Relaxed crystal structures

Ba2Zn2(PO4)2(TeO3) (P21/c), relaxed in r2SCAN:
{"group": "P2_1/c", "cell": {"a": 7.031, "b": 16.15, "c": 9.805, "beta": 106.03}, "sites": [["Ba", "4e", 0.2231, 0.2398, 0.3865], ["Ba", "4e", 0.241, 0.5943, 0.9637], ["Zn", "4e", 0.0689, 0.5438, 0.3002], ["Zn", "4e", 0.3173, 0.6441, 0.5809], ["P", "4e", 0.274, 0.1013, 0.6641], ["P", "4e", 0.2956, 0.7139, 0.2733], ["Te", "4e", 0.3329, 0.0556, 0.1125], ["O", "4e", 0.1195, 0.6529, 0.2248], ["O", "4e", 0.1272, 0.1738, 0.626], ["O", "4e", 0.1436, 0.1321, 0.0326], ["O", "4e", 0.1516, 0.0197, 0.6557], ["O", "4e", 0.2125, 0.6995, 0.7175], ["O", "4e", 0.2123, 0.0189, 0.2514], ["O", "4e", 0.2396, 0.5379, 0.4895], ["O", "4e", 0.3674, 0.7193, 0.4368], ["O", "4e", 0.3951, 0.0944, 0.5572], ["O", "4e", 0.4051, 0.1124, 0.8186], ["O", "4e", 0.4609, 0.6872, 0.2094]]}

Ba2Cd2(PO4)2(SeO3) (P21/c), relaxed in r2SCAN:
{"group": "P2_1/c", "cell": {"a": 7.055, "b": 16.286, "c": 10.107, "beta": 105.48}, "sites": [["Ba", "4e", 0.2079, 0.2439, 0.3735], ["Ba", "4e", 0.2601, 0.5953, 0.9825], ["Cd", "4e", 0.0606, 0.5307, 0.313], ["Cd", "4e", 0.3286, 0.6409, 0.6025], ["P", "4e", 0.2436, 0.1067, 0.6384], ["P", "4e", 0.301, 0.7133, 0.2806], ["Se", "4e", 0.3321, 0.0539, 0.1135], ["O", "4e", 0.1336, 0.6494, 0.2338], ["O", "4e", 0.1045, 0.1805, 0.5943], ["O", "4e", 0.1305, 0.1113, 0.0487], ["O", "4e", 0.1161, 0.0277, 0.6326], ["O", "4e", 0.1984, 0.7012, 0.7435], ["O", "4e", 0.2564, -0.0012, 0.2359], ["O", "4e", 0.303, 0.524, 0.493], ["O", "4e", 0.3972, 0.7119, 0.436], ["O", "4e", 0.372, 0.0953, 0.5391], ["O", "4e", 0.3612, 0.1188, 0.7895], ["O", "4e", 0.4523, 0.6998, 0.1986]]}

Ba2Zn2(AsO4)2(TeO3) (P21/c), relaxed in r2SCAN:
{"group": "P2_1/c", "cell": {"a": 7.138, "b": 16.445, "c": 10.01, "beta": 105.67}, "sites": [["Ba", "4e", 0.231, 0.2424, 0.3925], ["Ba", "4e", 0.238, 0.5931, 0.961], ["Zn", "4e", 0.0596, 0.5446, 0.2995], ["Zn", "4e", 0.3051, 0.6409, 0.5771], ["As", "4e", 0.2764, 0.101, 0.6653], ["As", "4e", 0.2907, 0.7138, 0.2733], ["Te", "4e", 0.3283, 0.0533, 0.1048], ["O", "4e", 0.0949, 0.6515, 0.2185], ["O", "4e", 0.1226, 0.1807, 0.6279], ["O", "4e", 0.1415, 0.1285, 0.0287], ["O", "4e", 0.1386, 0.015, 0.6525], ["O", "4e", 0.2055, 0.6923, 0.7152], ["O", "4e", 0.2128, 0.0138, 0.241], ["O", "4e", 0.2379, 0.5379, 0.4816], ["O", "4e", 0.3634, 0.7219, 0.4485], ["O", "4e", 0.4, 0.0935, 0.5456], ["O", "4e", 0.417, 0.1108, 0.831], ["O", "4e", 0.4682, 0.6806, 0.2068]]}

Ba2Zn2(AsO4)2(TeO3) (P21/c), relaxed in PBE0:
{"group": "P2_1/c", "cell": {"a": 7.198, "b": 16.541, "c": 10.03, "beta": 105.6}, "sites": [["Ba", "4e", 0.2317, 0.2428, 0.3934], ["Ba", "4e", 0.2364, 0.594, 0.957], ["Zn", "4e", 0.0663, 0.5451, 0.2975], ["Zn", "4e", 0.3111, 0.6415, 0.5762], ["As", "4e", 0.2786, 0.1009, 0.6651], ["As", "4e", 0.2917, 0.7132, 0.2703], ["Te", "4e", 0.3236, 0.0519, 0.1062], ["O", "4e", 0.0953, 0.6527, 0.2182], ["O", "4e", 0.1237, 0.1789, 0.6283], ["O", "4e", 0.1484, 0.1289, 0.0284], ["O", "4e", 0.1457, 0.0147, 0.6513], ["O", "4e", 0.2109, 0.6932, 0.7142], ["O", "4e", 0.204, 0.0144, 0.2391], ["O", "4e", 0.2363, 0.538, 0.4832], ["O", "4e", 0.3673, 0.7199, 0.4444], ["O", "4e", 0.4044, 0.0958, 0.5479], ["O", "4e", 0.4155, 0.1111, 0.83], ["O", "4e", 0.4634, 0.6794, 0.2012]]}

Ba2Cd2(PO4)2(TeO3) (P21/c), relaxed in r2SCAN:
{"group": "P2_1/c", "cell": {"a": 6.966, "b": 16.932, "c": 10.087, "beta": 107.34}, "sites": [["Ba", "4e", 0.2503, 0.2523, 0.3855], ["Ba", "4e", 0.2232, 0.6092, 0.9692], ["Cd", "4e", 0.0832, 0.5279, 0.2786], ["Cd", "4e", 0.2425, 0.636, 0.5807], ["P", "4e", 0.2926, 0.1118, 0.6403], ["P", "4e", 0.271, 0.711, 0.2718], ["Te", "4e", 0.3357, 0.0522, 0.1197], ["O", "4e", 0.0997, 0.6497, 0.2124], ["O", "4e", 0.1424, 0.1813, 0.6146], ["O", "4e", 0.1245, 0.1195, 0.0349], ["O", "4e", 0.1687, 0.0325, 0.6146], ["O", "4e", 0.1674, 0.707, 0.7345], ["O", "4e", 0.215, -0.011, 0.2288], ["O", "4e", 0.2941, 0.5256, 0.4803], ["O", "4e", 0.3563, 0.7056, 0.4308], ["O", "4e", 0.4099, 0.1158, 0.5343], ["O", "4e", 0.4239, 0.1138, 0.7931], ["O", "4e", 0.4334, 0.6982, 0.2004]]}

Ba2Zn2(PO4)2(SeO3) (P21/c), relaxed in r2SCAN:
{"group": "P2_1/c", "cell": {"a": 7.032, "b": 15.863, "c": 9.816, "beta": 105.73}, "sites": [["Ba", "4e", 0.2211, 0.2397, 0.3793], ["Ba", "4e", 0.2494, 0.593, 0.9688], ["Zn", "4e", 0.0725, 0.5407, 0.3082], ["Zn", "4e", 0.3316, 0.6448, 0.5882], ["P", "4e", 0.264, 0.1015, 0.6558], ["P", "4e", 0.2973, 0.7141, 0.2786], ["Se", "4e", 0.3152, 0.0519, 0.1077], ["O", "4e", 0.1196, 0.6525, 0.236], ["O", "4e", 0.1221, 0.1767, 0.6143], ["O", "4e", 0.151, 0.1226, 0.0264], ["O", "4e", 0.1363, 0.0208, 0.6545], ["O", "4e", 0.2129, 0.6979, 0.7215], ["O", "4e", 0.2113, 0.018, 0.2378], ["O", "4e", 0.2517, 0.5369, 0.4944], ["O", "4e", 0.3728, 0.7215, 0.4416], ["O", "4e", 0.3811, 0.0882, 0.5472], ["O", "4e", 0.3969, 0.1151, 0.8073], ["O", "4e", 0.4581, 0.6865, 0.2111]]}

Ba2Ca2(PO4)2(SeO3) (P21/c), relaxed in r2SCAN:
{"group": "P2_1/c", "cell": {"a": 7.194, "b": 16.515, "c": 10.293, "beta": 105.57}, "sites": [["Ba", "4e", 0.1975, 0.2282, 0.3297], ["Ba", "4e", 0.2443, 0.6065, 0.9853], ["Ca", "4e", 0.1098, 0.5129, 0.3083], ["Ca", "4e", 0.3418, 0.6473, 0.6204], ["P", "4e", 0.2502, 0.1125, 0.6185], ["P", "4e", 0.3012, 0.708, 0.2848], ["Se", "4e", 0.3153, 0.0382, 0.164], ["O", "4e", 0.1638, 0.6358, 0.2323], ["O", "4e", 0.1147, 0.1855, 0.5714], ["O", "4e", 0.1297, 0.1039, 0.1266], ["O", "4e", 0.129, 0.034, 0.6061], ["O", "4e", 0.1786, 0.713, 0.7568], ["O", "4e", 0.2144, -0.0364, 0.241], ["O", "4e", 0.2987, 0.5143, 0.5198], ["O", "4e", 0.4011, 0.6996, 0.4345], ["O", "4e", 0.3931, 0.1062, 0.5323], ["O", "4e", 0.3476, 0.1212, 0.7727], ["O", "4e", 0.4433, 0.7134, 0.1962]]}

Ba2Mg2(PO4)2(SeO3) (P21/c), relaxed in r2SCAN:
{"group": "P2_1/c", "cell": {"a": 6.923, "b": 16.005, "c": 9.724, "beta": 104.91}, "sites": [["Ba", "4e", 0.2139, 0.2448, 0.3876], ["Ba", "4e", 0.2576, 0.5932, 0.9758], ["Mg", "4e", 0.0509, 0.5465, 0.3091], ["Mg", "4e", 0.3316, 0.6396, 0.5916], ["P", "4e", 0.2535, 0.1004, 0.657], ["P", "4e", 0.2997, 0.7137, 0.2787], ["Se", "4e", 0.3176, 0.0501, 0.1041], ["O", "4e", 0.1226, 0.6515, 0.2306], ["O", "4e", 0.1135, 0.1764, 0.6185], ["O", "4e", 0.1215, 0.1149, 0.0459], ["O", "4e", 0.1248, 0.0216, 0.6618], ["O", "4e", 0.2154, 0.699, 0.7246], ["O", "4e", 0.233, 0.0031, 0.2358], ["O", "4e", 0.2644, 0.5328, 0.4849], ["O", "4e", 0.3703, 0.7162, 0.4425], ["O", "4e", 0.3667, 0.0873, 0.5425], ["O", "4e", 0.3947, 0.1149, 0.8062], ["O", "4e", 0.4677, 0.6887, 0.2117]]}
